Relaxed surfaces of Nb2PdAl3 (P63/mmc)

Miller indices refer to the conventional cell with roughly a = 5.2 Å, c = 8.0 Å. A slab's termination, or an adsorbate's site, needn't be the most stable one. Unless it was free, the lattice is the bulk crystal's, which may come from another functional.

A (0001) slab (12 Al, 8 Nb and 4 Pd atoms), relaxed in RPBE with the first 12 atoms held:
24
Lattice="5.2756 0 0 -2.6378 4.5688 0 0 0 29.4044" pbc="T T F"
Nb 0 3.046 6.408
Pd 0 0 6.692
Nb 2.638 1.523 7.43
Al 0 1.568 8.732
Al -1.28 3.785 8.732
Al 1.28 3.785 8.732
Nb 2.638 1.523 10.151
Pd 0 0 10.738
Nb 0 3.046 11.325
Al 1.356 0.783 12.743
Al 3.92 0.783 12.743
Al 2.638 3.003 12.743
Nb 0 3.046 14.172
Pd 0 0 14.749
Nb 2.638 1.523 15.352
Al 0 1.579 16.748
Al -1.27 3.779 16.748
Al 1.27 3.779 16.748
Nb 2.638 1.523 18.166
Pd 0 0 18.696
Nb 0 3.046 19.439
Al 1.336 0.771 20.706
Al 3.94 0.771 20.706
Al 2.638 3.027 20.706

A (0001) slab (12 Al, 8 Nb and 4 Pd atoms), relaxed in RPBE with the first 12 atoms held:
24
Lattice="5.2756 0 0 -2.6378 4.5688 0 0 0 29.4044" pbc="T T F"
Al 1.337 0.772 6.193
Al 3.939 0.772 6.193
Al 2.638 3.025 6.193
Nb 0 3.046 7.466
Pd 0 0 8.197
Nb 2.638 1.523 8.74
Al 0 1.566 10.151
Al -1.282 3.786 10.151
Al 1.282 3.786 10.151
Nb 2.638 1.523 11.569
Pd 0 0 12.156
Nb 0 3.046 12.743
Al 1.352 0.781 14.164
Al 3.923 0.781 14.164
Al 2.638 3.007 14.164
Nb 0 3.046 15.598
Pd 0 0 16.184
Nb 2.638 1.523 16.782
Al 0 1.568 18.192
Al -1.28 3.785 18.192
Al 1.28 3.785 18.192
Nb 2.638 1.523 19.494
Pd 0 0 20.232
Nb 0 3.046 20.516

A (0001) slab with S added as an adsorbate (36 Al, 24 Nb, 12 Pd and 1 S atoms), relaxed in RPBE with the first 36 atoms held:
73
Lattice="0 9.1375 0 -7.9133 4.5688 0 0 0 29.4044" pbc="T T F"
Al -1.337 0.772 6.193
Al -2.638 3.025 6.193
Al -6.577 5.341 6.193
Al -3.975 5.341 6.193
Al -1.301 5.341 6.193
Al -5.276 7.594 6.193
Al 0 7.594 6.193
Al -6.612 9.909 6.193
Al -3.939 9.909 6.193
Nb -5.276 3.046 7.466
Nb 0 3.046 7.466
Nb -2.638 7.615 7.466
Pd 0 0 8.197
Pd -2.638 4.569 8.197
Pd -5.276 9.138 8.197
Nb -2.638 1.523 8.74
Nb -5.276 6.092 8.74
Nb 0 6.092 8.74
Al 0 1.566 10.151
Al -6.557 3.786 10.151
Al -3.994 3.786 10.151
Al -1.282 3.786 10.151
Al -2.638 6.135 10.151
Al -6.632 8.355 10.151
Al -3.92 8.355 10.151
Al -1.356 8.355 10.151
Al -5.276 10.703 10.151
Nb -2.638 1.523 11.569
Nb -5.276 6.092 11.569
Nb 0 6.092 11.569
Pd 0 0 12.156
Pd -2.638 4.569 12.156
Pd -5.276 9.138 12.156
Nb -5.276 3.046 12.743
Nb 0 3.046 12.743
Nb -2.638 7.615 12.743
Al -5.275 7.572 14.15
Al -1.353 0.78 14.163
Al -2.632 3.01 14.169
Al -6.565 5.349 14.167
Al -3.986 5.349 14.167
Al -1.284 5.349 14.162
Al -0.004 7.579 14.169
Al -6.63 9.921 14.159
Al -3.921 9.921 14.159
Nb -5.275 3.062 15.575
Nb -7.906 7.609 15.598
Nb -2.644 7.609 15.598
Pd -2.619 4.571 16.192
Pd -5.275 9.132 16.156
Pd -0.017 9.14 16.193
Nb -5.275 6.095 16.727
Nb -2.613 1.526 16.786
Nb -0.023 6.096 16.787
Al -5.274 10.726 18.09
Al -3.984 3.787 18.178
Al -1.262 3.779 18.239
Al -7.893 6.132 18.224
Al -2.655 6.131 18.224
Al -1.373 8.348 18.242
Al -6.622 8.358 18.154
Al -3.927 8.358 18.153
Al -6.563 12.925 18.179
Nb -5.274 6.061 19.531
Nb -7.878 10.65 19.494
Nb -2.67 10.65 19.493
Pd -2.61 4.533 20.236
Pd -0.023 9.102 20.235
Pd -5.273 9.394 20.249
Nb -5.269 12.154 20.491
Nb -7.677 7.63 20.578
Nb -2.876 7.625 20.58
S -5.276 7.432 21.631

A (0001) slab (36 Al, 24 Nb and 12 Pd atoms), relaxed in RPBE with the first 36 atoms held:
72
Lattice="0 9.1375 0 -7.9133 4.5688 0 0 0 29.4044" pbc="T T F"
Al -1.337 0.772 6.193
Al -2.638 3.025 6.193
Al -6.577 5.341 6.193
Al -3.975 5.341 6.193
Al -1.301 5.341 6.193
Al -5.276 7.594 6.193
Al 0 7.594 6.193
Al -6.612 9.909 6.193
Al -3.939 9.909 6.193
Nb -5.276 3.046 7.466
Nb 0 3.046 7.466
Nb -2.638 7.615 7.466
Pd 0 0 8.197
Pd -2.638 4.569 8.197
Pd -5.276 9.138 8.197
Nb -2.638 1.523 8.74
Nb -5.276 6.092 8.74
Nb 0 6.092 8.74
Al 0 1.566 10.151
Al -6.557 3.786 10.151
Al -3.994 3.786 10.151
Al -1.282 3.786 10.151
Al -2.638 6.135 10.151
Al -6.632 8.355 10.151
Al -3.92 8.355 10.151
Al -1.356 8.355 10.151
Al -5.276 10.703 10.151
Nb -2.638 1.523 11.569
Nb -5.276 6.092 11.569
Nb 0 6.092 11.569
Pd 0 0 12.156
Pd -2.638 4.569 12.156
Pd -5.276 9.138 12.156
Nb -5.276 3.046 12.743
Nb 0 3.046 12.743
Nb -2.638 7.615 12.743
Al -1.352 0.781 14.163
Al -2.638 3.007 14.162
Al -6.561 5.35 14.162
Al -3.99 5.35 14.163
Al -1.285 5.35 14.163
Al -5.276 7.576 14.163
Al 0 7.576 14.162
Al -6.628 9.918 14.163
Al -3.923 9.918 14.162
Nb -5.275 3.046 15.591
Nb 0 3.046 15.591
Nb -2.638 7.615 15.591
Pd 0 0 16.178
Pd -2.638 4.569 16.179
Pd -5.275 9.138 16.179
Nb -2.637 1.523 16.778
Nb -5.276 6.091 16.778
Nb 0 6.092 16.778
Al 0 1.568 18.186
Al -6.555 3.784 18.185
Al -3.995 3.785 18.185
Al -1.28 3.785 18.185
Al -2.638 6.137 18.184
Al -6.633 8.353 18.184
Al -3.918 8.354 18.185
Al -1.358 8.354 18.186
Al -5.275 10.705 18.185
Nb -2.638 1.523 19.492
Nb -5.274 6.092 19.491
Nb 0.001 6.091 19.491
Pd -7.912 4.568 20.229
Pd -2.638 4.57 20.228
Pd -5.277 9.137 20.228
Nb -5.276 3.046 20.511
Nb -7.912 7.616 20.51
Nb -2.639 7.613 20.51
